Relaxed structures: R3c BiAlO3(11-20) on P-4m2 CdZnTe2(100) [zincblende (110)]

2 cells of BiAlO3(11-20) on 3 of CdZnTe2(100), with [2-201] along [011]; the film is strained by +2.4% and +1.2% in the plane and −0.7% along its normal. The learned potential PET-MAD placed the film on the substrate, for up to three pairs of terminations. DFT then relaxed up to 6 Å on each side of the interface, with the rest of the substrate held and the rest of the film rigid, and the same atoms of each slab alone.

The interface (28 Al, 28 Bi, 15 Cd, 84 O, 30 Te and 15 Zn atoms), relaxed in r2SCAN+rVV10:
200
Lattice="4.4305 6.3806 0 -8.861 6.3806 0 0 0 53.76" pbc="T T F"
Te -2.219 4.465 6.766
Te 2.211 4.465 6.766
Te -2.219 10.846 6.766
Cd -4.434 5.92 7.485
Cd -0.004 5.92 7.485
Cd -4.434 12.3 7.485
Te -0.003 1.747 9.131
Zn -2.218 3.23 9.071
Zn 2.213 3.23 9.071
Te -4.434 8.128 9.131
Te -0.003 8.128 9.131
Zn -2.218 9.61 9.071
Cd 0 0 11.335
Te -2.215 4.653 11.335
Te 2.215 4.653 11.335
Cd -4.43 6.381 11.335
Cd 0 6.381 11.335
Te -2.215 11.034 11.335
Te 0 1.727 13.55
Zn -2.215 3.19 13.55
Zn 2.215 3.19 13.55
Te -4.431 8.108 13.55
Te 0 8.108 13.55
Zn -2.215 9.571 13.55
Cd 0 0 15.765
Te -2.215 4.653 15.765
Te 2.215 4.653 15.765
Cd -4.43 6.381 15.765
Cd 0 6.381 15.765
Te -2.215 11.034 15.765
Te 0 1.727 17.98
Zn -2.215 3.19 17.98
Zn 2.215 3.19 17.98
Te -4.431 8.108 17.98
Te 0 8.108 17.98
Zn -2.215 9.571 17.98
Cd 0 0 20.196
Te -2.215 4.653 20.196
Te 2.215 4.653 20.196
Cd -4.43 6.381 20.196
Cd 0 6.381 20.196
Te -2.215 11.034 20.196
Zn -6.629 9.507 22.348
Zn -2.213 3.132 22.38
Te -4.395 8.121 22.39
Te -0.04 8.13 22.369
Te 0.014 1.674 22.47
Zn -2.229 9.664 22.486
Cd 0.011 6.141 24.32
Te 2.327 4.622 24.517
Te -2.313 4.657 24.525
Cd -4.441 6.441 24.616
Te -2.209 11.088 24.757
Cd -0.023 0.119 24.863
Te 0.162 7.661 26.624
Zn -6.595 9.491 26.617
Zn -2.573 3.188 26.677
Zn -1.757 9.371 26.763
Te -0.202 2 26.946
Te -4.177 8.072 26.872
O -6.388 9.838 28.483
O -1.385 10.186 28.546
O -3.094 3.574 28.648
O -1.538 6.175 28.795
O -7.615 6.416 28.87
O 2.911 6.028 29.426
Bi -1.185 4.186 29.465
Bi -6.032 7.802 29.464
Bi -3.229 10.711 29.474
Al -4.492 4.214 29.707
Bi 1.034 7.343 29.68
Al -0.175 0.829 29.887
Al 2.204 4.44 29.882
Al -2.593 6.973 29.968
O 0.917 2.294 30.205
O -3.849 5.783 30.177
O -1.625 1.794 30.783
O -6.16 4.706 30.948
O 0.864 5.211 30.852
O -3.357 8.396 30.866
O -3.982 3.096 31.073
O -5.628 10.007 31.082
O -1.254 6.907 31.179
O -8.343 6.374 31.364
O -1.579 4.318 31.891
O -5.914 7.462 32.102
Al -2.487 2.513 32.291
Al -0.254 5.785 32.338
Bi -1.249 8.748 32.348
Al -4.609 8.898 32.278
Al -6.907 5.667 32.36
Bi 1.069 2.255 32.472
Bi 3.274 5.411 32.542
Bi -3.4 5.539 32.591
O 0.756 7.434 32.666
O -3.693 10.583 32.74
O -1.252 1.977 33.615
O -5.985 9.754 33.63
O -3.447 3.579 33.706
O -5.662 5.143 33.653
O -1.583 6.453 33.656
O 0.653 4.982 33.791
O -7.866 6.704 33.824
O -3.747 8.141 33.782
O 2.948 5.845 34.865
O -1.483 9.036 34.865
Al -0.284 0.908 35.044
Bi -1.265 3.759 35.05
Al -4.715 4.099 35.044
Bi -5.695 6.95 35.05
Al 1.928 4.101 35.051
Bi 0.948 6.949 35.055
Al -2.502 7.291 35.051
Bi -3.483 10.14 35.055
O 0.736 2.653 35.234
O -3.694 5.843 35.234
O -1.564 1.828 36.236
O -5.994 5.018 36.236
O -1.249 6.712 36.316
O -5.679 9.903 36.316
O 0.977 5.117 36.439
O -3.453 8.308 36.439
O -3.779 3.431 36.518
O -8.21 6.621 36.518
O -1.483 4.25 37.521
O -5.913 7.441 37.521
Bi 0.948 2.164 37.711
Al -2.502 2.505 37.706
Bi -3.483 5.354 37.711
Bi 3.166 5.355 37.706
Al -6.933 5.696 37.706
Al -0.284 5.694 37.7
Bi -1.265 8.545 37.706
Al -4.715 8.884 37.7
O 0.736 7.439 37.89
O -3.694 10.629 37.89
O -1.564 6.613 38.891
O -5.994 9.804 38.891
O -1.249 1.927 38.972
O -5.679 5.117 38.972
O -3.453 3.522 39.094
O -7.884 6.713 39.094
O 0.651 5.026 39.174
O -3.779 8.216 39.174
O 2.948 5.845 40.177
O -1.483 9.036 40.177
Al -0.284 0.908 40.356
Bi -1.265 3.759 40.361
Al -4.715 4.099 40.356
Al 1.928 4.101 40.362
Bi -5.695 6.95 40.361
Bi 0.948 6.949 40.367
Al -2.502 7.291 40.362
Bi -3.483 10.14 40.367
O 0.736 2.653 40.545
O -3.694 5.843 40.545
O -1.564 1.828 41.547
O -5.994 5.018 41.547
O -1.325 6.69 41.666
O -5.756 9.88 41.666
O -3.779 3.415 41.818
O 0.97 5.15 41.767
O -8.21 6.605 41.818
O -3.461 8.341 41.767
O -1.395 4.246 42.694
O -5.825 7.436 42.694
Bi 1.159 2.287 42.836
Bi -3.271 5.477 42.836
Al -2.462 2.494 43.043
Bi 3.236 5.42 42.977
Al -6.892 5.684 43.043
Bi -1.194 8.611 42.977
Al -0.185 5.674 43.148
Al -4.616 8.864 43.148
O 0.698 7.466 43.244
O -3.732 10.656 43.244
O -3.213 3.748 44.282
O -1.599 6.436 44.263
O -7.644 6.938 44.282
O -6.03 9.626 44.263
O -1.326 1.988 44.486
O -5.756 5.178 44.486
O 0.573 4.826 44.623
O -3.857 8.016 44.623
O 3.408 5.813 45.213
O -1.022 9.004 45.213
Al -0.035 0.927 45.519
Al -4.465 4.118 45.519
Al 1.722 3.825 45.587
Al -2.708 7.015 45.587
Bi -1.407 3.771 45.739
Bi -5.838 6.961 45.739
O 0.527 2.563 46.091
O -3.904 5.753 46.091
Bi 0.205 7.57 46.235
Bi -4.226 10.76 46.235
O -3.495 3.136 46.79
O -7.925 6.326 46.79
O 2.747 3.989 46.993
O -1.684 7.179 46.993

The strained slab of R3c BiAlO3(11-20) alone (28 Al, 28 Bi and 84 O atoms), relaxed in r2SCAN+rVV10:
140
Lattice="4.4305 6.3806 0 -8.861 6.3806 0 0 0 32" pbc="T T F"
O -3.86 3.955 6.722
O -8.291 7.146 6.721
O -1.256 6.289 6.921
O -5.686 9.48 6.92
Bi -1.984 4.349 7.502
Bi -6.415 7.54 7.501
O 2.758 5.728 7.598
O -1.672 8.919 7.597
Bi 0.823 6.945 7.949
Bi -3.607 10.135 7.949
Al -0.477 0.606 8.109
Al -4.908 3.796 8.109
Al 2.195 4.095 8.179
Al -2.236 7.286 8.179
O 1.211 2.603 8.511
O -3.219 5.793 8.511
O -1.633 1.595 9.08
O -6.063 4.785 9.08
O 0.91 5.168 9.21
O -3.52 8.359 9.21
O -3.808 3.195 9.429
O -8.239 6.386 9.429
O -0.978 6.93 9.418
O -5.408 10.12 9.417
O -1.51 4.258 10.427
O -5.941 7.449 10.427
Al -2.385 2.462 10.548
Al -6.815 5.652 10.548
Bi 1.052 2.232 10.741
Bi -3.378 5.422 10.741
Al -0.226 5.663 10.65
Al -4.657 8.854 10.65
Bi 3.4 5.465 10.858
Bi -1.03 8.655 10.858
O 0.83 7.414 11.024
O -3.6 10.604 11.024
O -1.233 1.948 11.937
O -5.663 5.138 11.937
O -1.555 6.572 11.879
O -5.986 9.762 11.879
O -3.52 3.487 12.034
O -7.95 6.678 12.034
O 0.664 4.969 12.131
O -3.766 8.16 12.131
O 2.963 5.827 13.16
O -1.467 9.017 13.16
Al -0.269 0.89 13.339
Bi -1.249 3.741 13.345
Al -4.699 4.08 13.339
Al 1.944 4.082 13.346
Bi -5.68 6.931 13.345
Al -2.487 7.272 13.346
Bi 0.963 6.931 13.35
Bi -3.467 10.121 13.35
O 0.752 2.634 13.529
O -3.679 5.825 13.529
O -1.548 1.809 14.53
O -5.979 5 14.53
O -1.233 6.694 14.611
O -5.664 9.884 14.611
O 0.993 5.099 14.734
O -3.438 8.289 14.734
O -3.764 3.412 14.813
O -8.194 6.603 14.813
O -1.467 4.232 15.816
O -5.898 7.422 15.816
Bi 0.963 2.145 16.006
Al -2.487 2.487 16.001
Bi -3.467 5.336 16.006
Bi 3.181 5.336 16.001
Al -6.917 5.677 16.001
Al -0.269 5.675 15.995
Bi -1.249 8.526 16.001
Al -4.699 8.866 15.995
O 0.752 7.42 16.185
O -3.679 10.61 16.185
O -1.548 6.595 17.186
O -5.979 9.785 17.186
O -1.234 1.908 17.267
O -5.664 5.099 17.267
O -3.438 3.504 17.389
O -7.868 6.694 17.389
O 0.667 5.008 17.469
O -3.764 8.198 17.469
O 2.963 5.827 18.472
O -1.467 9.017 18.472
Al -0.269 0.89 18.651
Bi -1.249 3.741 18.656
Al -4.699 4.08 18.651
Al 1.944 4.082 18.657
Bi -5.68 6.931 18.656
Bi 0.963 6.931 18.661
Al -2.487 7.272 18.657
Bi -3.467 10.121 18.661
O 0.752 2.634 18.84
O -3.679 5.825 18.84
O -1.548 1.809 19.842
O -5.979 5 19.842
O -1.31 6.671 19.961
O -5.74 9.862 19.961
O -3.764 3.397 20.113
O 0.985 5.132 20.062
O -8.194 6.587 20.113
O -3.445 8.322 20.062
O -1.379 4.227 20.989
O -5.81 7.418 20.989
Bi 1.175 2.268 21.131
Bi -3.256 5.458 21.131
Al -2.446 2.475 21.338
Bi 3.252 5.402 21.271
Al -6.877 5.666 21.338
Bi -1.179 8.592 21.271
Al -0.17 5.655 21.443
Al -4.6 8.845 21.443
O 0.714 7.448 21.538
O -3.717 10.638 21.538
O -3.197 3.729 22.577
O -1.584 6.417 22.558
O -7.628 6.919 22.577
O -6.014 9.607 22.558
O -1.31 1.969 22.781
O -5.741 5.159 22.781
O 0.589 4.807 22.918
O -3.842 7.997 22.918
O 3.424 5.795 23.508
O -1.007 8.985 23.508
Al -0.019 0.909 23.814
Al -4.45 4.099 23.814
Al 1.738 3.806 23.882
Al -2.693 6.996 23.882
Bi -1.392 3.752 24.034
Bi -5.822 6.942 24.034
O 0.542 2.545 24.386
O -3.888 5.735 24.386
Bi 0.22 7.551 24.53
Bi -4.21 10.742 24.53
O -3.479 3.118 25.085
O -7.91 6.308 25.085
O -1.668 7.16 25.288
O -6.099 10.351 25.288

The interface (28 Al, 28 Bi, 15 Cd, 84 O, 30 Te and 15 Zn atoms), relaxed in r2SCAN+rVV10:
200
Lattice="4.4305 6.3806 0 -8.861 6.3806 0 0 0 53.76" pbc="T T F"
Te -2.219 4.465 6.687
Te 2.211 4.465 6.687
Te -2.219 10.846 6.687
Cd -4.434 5.92 7.406
Cd -0.004 5.92 7.406
Cd -4.434 12.3 7.406
Zn -2.218 3.23 8.993
Zn 2.213 3.23 8.993
Zn -2.218 9.61 8.993
Te -0.003 1.747 9.052
Te -4.434 8.128 9.052
Te -0.003 8.128 9.052
Cd 0 0 11.256
Te -2.215 4.653 11.256
Te 2.215 4.653 11.256
Cd -4.43 6.381 11.256
Cd 0 6.381 11.256
Te -2.215 11.034 11.256
Te 0 1.727 13.471
Zn -2.215 3.19 13.471
Zn 2.215 3.19 13.471
Te -4.431 8.108 13.471
Te 0 8.108 13.471
Zn -2.215 9.571 13.471
Cd 0 0 15.687
Te -2.215 4.653 15.687
Te 2.215 4.653 15.687
Cd -4.43 6.381 15.687
Cd 0 6.381 15.687
Te -2.215 11.034 15.687
Te 0 1.727 17.902
Zn -2.215 3.19 17.902
Zn 2.215 3.19 17.902
Te -4.431 8.108 17.902
Te 0 8.108 17.902
Zn -2.215 9.571 17.902
Cd 0 0 20.117
Te -2.215 4.653 20.117
Te 2.215 4.653 20.117
Cd -4.43 6.381 20.117
Cd 0 6.381 20.117
Te -2.215 11.034 20.117
Zn -2.188 3.134 22.313
Te -4.388 8.105 22.276
Te -0.051 8.189 22.267
Zn -6.614 9.482 22.265
Te 0.022 1.675 22.42
Zn -2.28 9.737 22.449
Cd 0.105 6.138 24.104
Cd -4.63 6.229 24.312
Te 2.416 4.653 24.415
Te -2.264 4.71 24.467
Cd -8.699 6.52 24.826
Te -2.272 10.914 24.786
Te 0.584 7.523 26.513
Te -4.381 8.007 26.488
Zn -2.371 3.263 26.628
Zn 2.202 3.386 26.66
Zn -1.895 7.751 26.883
Te -0.067 2.044 27.026
O -5.914 9.99 28.422
O -2.82 3.634 28.649
O -1.781 6.781 28.564
O -7.108 6.66 28.791
Bi -5.476 7.985 29.342
Bi -1.171 4.931 29.51
O -0.704 9.151 29.488
O 3.762 5.918 29.585
Bi 1.466 7.921 29.64
Bi -3.058 11.143 29.741
Al 0.384 1.055 29.892
Al 2.745 4.484 29.945
Al -4.107 4.162 30.032
Al -1.667 7.784 30
O 1.451 2.504 30.181
O -3.038 5.57 30.34
O -1.01 1.735 30.946
O -5.506 4.929 30.947
O -0.52 6.759 30.938
O -4.958 9.979 30.993
O 1.574 5.1 31.144
O -3.235 3.11 31.226
O -2.856 8.277 31.196
O -7.677 6.386 31.282
O -0.704 4.195 32.167
O -5.097 7.37 32.311
Al -1.889 2.719 32.415
Bi 1.251 3.066 32.374
Al -6.314 5.939 32.435
Al 0.336 5.95 32.397
Al -4.144 9.135 32.394
Bi 3.479 6.202 32.514
Bi -3.177 6.251 32.492
Bi -1.034 9.362 32.627
O 1.562 7.364 32.71
O -2.885 10.561 32.712
O -0.554 1.808 33.569
O -5 4.979 33.587
O -0.881 6.523 33.703
O -5.318 9.7 33.723
O 1.328 4.942 33.791
O -3.031 8.18 33.8
O -2.781 3.415 33.917
O -7.203 6.601 33.942
O 3.768 5.788 34.905
O -0.663 8.978 34.905
Al 0.357 1.152 35.091
Al -4.074 4.343 35.091
Al 2.569 4.344 35.084
Bi -0.88 4.684 35.09
Al -1.861 7.535 35.084
Bi -5.311 7.874 35.09
Bi 1.337 7.874 35.095
Bi -3.093 11.065 35.095
O 1.549 2.6 35.274
O -2.882 5.79 35.274
O -0.582 6.615 36.276
O -5.012 9.806 36.276
O -0.896 1.731 36.356
O -5.327 4.921 36.356
O -3.122 3.326 36.479
O -7.553 6.516 36.479
O 1.634 5.012 36.558
O -2.796 8.202 36.558
O -0.662 4.193 37.561
O -5.093 7.383 37.561
Al -1.861 2.749 37.74
Al -6.292 5.939 37.74
Al 0.357 5.938 37.747
Bi 3.55 6.279 37.746
Al -4.074 9.128 37.747
Bi -0.88 9.469 37.746
Bi 1.337 3.089 37.751
Bi -3.093 6.279 37.751
O 1.549 7.385 37.93
O -2.881 10.575 37.93
O -0.582 1.83 38.931
O -5.012 5.02 38.931
O -0.896 6.516 39.012
O -5.327 9.707 39.012
O 1.308 4.921 39.135
O -3.122 8.111 39.135
O -2.796 3.417 39.214
O -7.227 6.607 39.214
O 3.768 5.788 40.217
O -0.663 8.978 40.217
Al 0.357 1.152 40.402
Al -4.074 4.343 40.402
Al 2.569 4.344 40.396
Bi -0.88 4.684 40.402
Al -1.861 7.535 40.396
Bi -5.311 7.874 40.402
Bi 1.337 7.874 40.407
Bi -3.093 11.065 40.407
O 1.549 2.6 40.586
O -2.882 5.79 40.586
O -0.582 6.615 41.587
O -5.012 9.806 41.587
O -0.827 1.785 41.694
O -5.257 4.975 41.694
O -3.103 3.332 41.779
O -7.533 6.523 41.779
O 1.628 4.989 41.9
O -2.803 8.18 41.9
O -0.684 4.175 42.801
O -5.114 7.365 42.801
Bi 1.181 2.986 42.893
Bi -3.25 6.176 42.893
Al -1.927 2.753 43.122
Al -6.358 5.943 43.122
Al 0.341 5.94 43.063
Bi 3.49 6.285 43.057
Al -4.09 9.13 43.063
Bi -0.941 9.476 43.057
O 1.542 7.391 43.2
O -2.888 10.582 43.2
O -1.029 6.371 44.221
O -5.459 9.561 44.221
O -0.635 1.885 44.315
O -5.066 5.075 44.315
O -2.767 3.561 44.541
O -7.197 6.752 44.541
O 1.137 4.982 44.562
O -3.293 8.172 44.562
O 3.613 5.682 45.273
O -0.818 8.872 45.273
Al 2.54 4.238 45.456
Al -1.89 7.428 45.456
Al 0.526 1.35 45.563
Al -3.905 4.54 45.563
Bi -0.868 4.857 45.816
Bi -5.298 8.048 45.816
O 1.51 2.78 45.906
O -2.921 5.97 45.906
Bi 0.992 8.163 46.201
Bi -3.438 11.353 46.201
O -0.677 6.823 46.779
O -5.107 10.013 46.779
O -3.738 3.635 47.068
O -8.168 6.826 47.068

The strained slab of R3c BiAlO3(11-20) alone (28 Al, 28 Bi and 84 O atoms), relaxed in r2SCAN+rVV10:
140
Lattice="4.4305 6.3806 0 -8.861 6.3806 0 0 0 32" pbc="T T F"
O -1.496 6.806 6.683
O -5.926 9.996 6.683
O -2.877 3.614 6.984
O -7.308 6.804 6.984
Bi -1.212 4.965 7.579
Bi -5.642 8.155 7.579
O 3.71 5.978 7.848
O -0.721 9.168 7.848
Bi 1.351 8.046 7.947
Bi -3.08 11.236 7.947
Al 2.731 4.542 8.172
Al -1.699 7.733 8.172
Al 0.319 1.046 8.289
Al -4.112 4.237 8.289
O 1.39 2.491 8.472
O -3.04 5.681 8.472
O -1.093 1.808 9.169
O -5.524 4.999 9.169
O -0.579 6.759 9.222
O -5.01 9.949 9.221
O 1.554 5.083 9.411
O -2.877 8.274 9.411
O -3.268 3.189 9.546
O -7.698 6.379 9.546
O -0.687 4.201 10.546
O -5.118 7.391 10.546
Al 0.275 5.951 10.625
Al -4.156 9.141 10.625
Al -1.886 2.749 10.689
Bi 1.257 3.102 10.675
Al -6.317 5.939 10.689
Bi -3.174 6.292 10.675
Bi 3.378 6.166 10.847
Bi -1.052 9.356 10.847
O 1.528 7.371 10.944
O -2.903 10.562 10.944
O -0.579 1.786 11.825
O -5.01 4.976 11.825
O 1.385 4.978 12.036
O -0.892 6.521 11.972
O -3.045 8.169 12.036
O -5.322 9.712 11.972
O -2.777 3.411 12.2
O -7.208 6.601 12.2
O 3.758 5.788 13.157
O -0.672 8.978 13.157
Al 0.347 1.152 13.343
Al -4.083 4.342 13.343
Al 2.56 4.344 13.336
Bi -0.89 4.684 13.342
Al -1.871 7.534 13.336
Bi -5.321 7.874 13.342
Bi 1.328 7.874 13.347
Bi -3.103 11.064 13.347
O 1.539 2.599 13.526
O -2.891 5.79 13.526
O -0.591 6.615 14.527
O -5.022 9.805 14.527
O -0.906 1.731 14.608
O -5.337 4.921 14.608
O -3.132 3.325 14.731
O -7.563 6.516 14.731
O 1.624 5.012 14.81
O -2.806 8.202 14.81
O -0.672 4.193 15.813
O -5.103 7.383 15.813
Al -1.871 2.749 15.992
Bi 1.328 3.089 16.003
Al -6.301 5.939 15.992
Al 0.347 5.938 15.998
Bi -3.103 6.279 16.003
Bi 3.54 6.279 15.998
Al -4.083 9.128 15.998
Bi -0.89 9.469 15.998
O 1.539 7.385 16.182
O -2.891 10.575 16.182
O -0.592 1.83 17.183
O -5.022 5.02 17.183
O -0.906 6.516 17.264
O -5.336 9.706 17.264
O 1.298 4.921 17.387
O -3.132 8.111 17.387
O -2.806 3.417 17.466
O -7.237 6.607 17.466
O 3.758 5.788 18.469
O -0.672 8.978 18.469
Al 2.56 4.344 18.648
Al -1.871 7.534 18.648
Al 0.347 1.152 18.654
Al -4.083 4.342 18.654
Bi -0.89 4.684 18.654
Bi -5.321 7.874 18.654
Bi 1.328 7.874 18.659
Bi -3.103 11.064 18.659
O 1.539 2.599 18.837
O -2.891 5.79 18.837
O -0.591 6.615 19.839
O -5.022 9.805 19.839
O -0.836 1.785 19.945
O -5.267 4.975 19.945
O -3.112 3.332 20.03
O -7.543 6.522 20.03
O 1.618 4.989 20.152
O -2.813 8.18 20.152
Bi 1.171 2.986 21.145
O -0.694 4.174 21.053
Bi -3.26 6.176 21.145
O -5.124 7.365 21.053
Al 0.331 5.94 21.314
Bi 3.48 6.285 21.308
Al -4.1 9.13 21.314
Bi -0.951 9.476 21.308
Al -1.937 2.753 21.373
Al -6.368 5.943 21.373
O 1.532 7.391 21.451
O -2.898 10.582 21.451
O -1.039 6.371 22.473
O -5.469 9.561 22.473
O -0.645 1.885 22.567
O -5.075 5.075 22.567
O -2.777 3.561 22.793
O 1.128 4.982 22.814
O -7.207 6.752 22.793
O -3.303 8.172 22.814
O 3.603 5.682 23.525
O -0.827 8.872 23.525
Al 2.53 4.238 23.707
Al -1.9 7.428 23.707
Al 0.516 1.35 23.815
Al -3.914 4.54 23.815
Bi -0.877 4.857 24.068
Bi -5.308 8.048 24.068
O 1.5 2.78 24.157
O -2.931 5.97 24.157
Bi 0.983 8.163 24.453
Bi -3.448 11.353 24.453
O -0.687 6.823 25.031
O -5.117 10.013 25.031
O -3.748 3.635 25.32
O -8.178 6.825 25.32

The interface (28 Al, 28 Bi, 15 Cd, 84 O, 30 Te and 15 Zn atoms), relaxed in r2SCAN+rVV10:
200
Lattice="4.4305 6.3806 0 -8.861 6.3806 0 0 0 53.76" pbc="T T F"
Te -2.219 4.465 6.852
Te 2.211 4.465 6.852
Te -2.219 10.846 6.852
Cd -4.434 5.92 7.571
Cd -0.004 5.92 7.571
Cd -4.434 12.3 7.571
Te -0.003 1.747 9.217
Zn -2.218 3.23 9.158
Zn 2.213 3.23 9.158
Te -4.434 8.128 9.217
Te -0.003 8.128 9.217
Zn -2.218 9.61 9.158
Cd 0 0 11.421
Te -2.215 4.653 11.421
Te 2.215 4.653 11.421
Cd -4.43 6.381 11.421
Cd 0 6.381 11.421
Te -2.215 11.034 11.421
Te 0 1.727 13.637
Zn -2.215 3.19 13.637
Zn 2.215 3.19 13.637
Te -4.431 8.108 13.637
Te 0 8.108 13.637
Zn -2.215 9.571 13.637
Cd 0 0 15.852
Te -2.215 4.653 15.852
Te 2.215 4.653 15.852
Cd -4.43 6.381 15.852
Cd 0 6.381 15.852
Te -2.215 11.034 15.852
Te 0 1.727 18.067
Zn -2.215 3.19 18.067
Zn 2.215 3.19 18.067
Te -4.431 8.108 18.067
Te 0 8.108 18.067
Zn -2.215 9.571 18.067
Cd 0 0 20.282
Te -2.215 4.653 20.282
Te 2.215 4.653 20.282
Cd -4.43 6.381 20.282
Cd 0 6.381 20.282
Te -2.215 11.034 20.282
Te -0.043 1.772 22.452
Te 0.007 8.101 22.461
Zn -6.63 9.529 22.478
Zn -2.195 9.552 22.472
Zn -2.251 3.252 22.554
Te -4.388 8.083 22.557
Te -6.564 4.851 24.514
Cd -0.118 6.237 24.543
Cd 4.381 6.319 24.537
Te 2.157 4.628 24.663
Te -2.245 4.519 24.896
Cd -4.277 6.499 24.917
Te -0.312 8.259 26.507
Zn -2.216 2.508 26.802
Zn 2.075 3.118 26.817
Te 0.125 1.3 26.943
Zn -2.265 10.184 26.887
Te -4.345 8.383 27.057
O -6.392 4.984 28.393
O 2.092 3.952 28.556
O -2.456 2.36 28.729
O -2.069 6.521 28.832
Bi -6.426 7.061 29.386
Bi -0.284 7.576 29.389
O -0.268 3.157 29.724
Bi -4.918 10.806 29.676
Bi -2.171 4.344 29.843
O -4.524 6.17 29.842
Al -3.276 7.536 29.811
O -2.024 9.016 29.785
Al -1.287 1.466 29.867
Al -5.753 4.308 29.922
Al 1.007 4.402 29.902
O 2.391 6.119 29.947
O -4.667 8.703 30.653
O -0.194 5.47 30.81
O 0.2 0.822 30.86
O -4.369 3.794 30.971
O -6.685 5.39 31.011
O 2.055 3.797 31.206
O -2.092 2.191 31.331
O -2.528 7.004 31.398
O -4.633 11.097 32.05
Bi 0.042 2.545 32.339
Bi -4.351 5.754 32.346
Al -7.796 6.111 32.289
O -0.19 7.8 32.305
Al -5.595 9.236 32.308
Al -3.418 2.821 32.404
Bi 2.282 5.822 32.423
Al -1.116 6.111 32.362
O -2.36 4.646 32.482
Bi -2.132 8.918 32.501
O -6.737 7.772 32.555
O -0.277 0.632 33.497
O -4.658 3.804 33.572
O 0.071 5.474 33.633
O -4.319 8.706 33.569
O 2.341 3.918 33.769
O -6.924 5.399 33.817
O -2.122 7.101 33.84
O -2.482 2.229 33.904
O -0.171 3.041 34.841
O -4.602 6.231 34.841
Al -1.191 1.296 35.027
Bi -2.171 4.145 35.031
Al -5.621 4.487 35.027
Al 1.027 4.485 35.02
Bi -6.602 7.335 35.031
Bi 0.047 7.336 35.026
Al -3.403 7.675 35.02
Bi -4.384 10.526 35.026
O 2.048 6.229 35.21
O -2.383 9.42 35.21
O -0.252 5.404 36.212
O -4.683 8.595 36.212
O 0.062 0.718 36.292
O -4.368 3.908 36.292
O -2.142 2.313 36.415
O -6.572 5.503 36.415
O 1.963 3.817 36.495
O -2.468 7.007 36.495
O -0.171 7.827 37.497
O -4.602 11.017 37.497
Bi 0.047 2.55 37.682
Al -3.403 2.89 37.676
Bi -4.384 5.741 37.682
Bi 2.259 5.74 37.687
Al -7.834 6.08 37.676
Al -1.191 6.082 37.683
Bi -2.171 8.931 37.687
Al -5.621 9.272 37.683
O -2.383 4.634 37.866
O -6.813 7.825 37.866
O -0.252 0.619 38.867
O -4.683 3.809 38.867
O 0.063 5.503 38.948
O -4.368 8.694 38.948
O 2.289 3.908 39.071
O -2.142 7.099 39.071
O -2.468 2.222 39.15
O -6.898 5.412 39.15
O -0.171 3.041 40.153
O -4.602 6.231 40.153
Al -1.191 1.296 40.338
Bi -2.171 4.145 40.343
Al -5.621 4.487 40.338
Al 1.027 4.485 40.332
Bi -6.602 7.335 40.343
Bi 0.047 7.336 40.338
Al -3.403 7.675 40.332
Bi -4.384 10.526 40.338
O 2.048 6.229 40.522
O -2.383 9.42 40.522
O -0.252 5.404 41.523
O -4.683 8.595 41.523
O 0.082 0.71 41.606
O -4.349 3.9 41.606
O -2.155 2.294 41.706
O -6.585 5.484 41.706
O 1.949 3.842 41.855
O -2.482 7.032 41.855
O -0.15 7.762 42.719
O -4.581 10.952 42.719
Bi -0.016 2.447 42.961
Al -3.432 2.793 42.994
Bi -4.446 5.637 42.961
Bi 2.242 5.739 42.966
Al -7.862 5.984 42.994
Bi -2.188 8.929 42.966
Al -1.122 6.129 43.087
Al -5.553 9.319 43.087
O -2.346 4.71 43.32
O -6.777 7.9 43.32
O -0.267 0.481 44.111
O -4.697 3.672 44.111
O -2.311 2.282 44.307
O -6.741 5.472 44.307
O 0.229 5.493 44.305
O -4.202 8.684 44.305
O 2.44 4.031 44.499
O -1.99 7.222 44.499
Bi -1.985 3.978 45.549
Al 0.998 4.263 45.451
Bi -6.415 7.169 45.549
Al -3.433 7.453 45.451
O 0.101 2.728 45.557
O -4.33 5.918 45.557
Al -0.488 1.026 45.806
Al -4.918 4.217 45.806
Bi 0.482 7.129 46.33
Bi -3.949 10.32 46.33
O -3.665 3.351 46.634
O -8.096 6.541 46.634
O 2.48 7.189 46.699
O -1.95 10.379 46.699
O 0.621 5.129 46.916
O -3.809 8.32 46.916
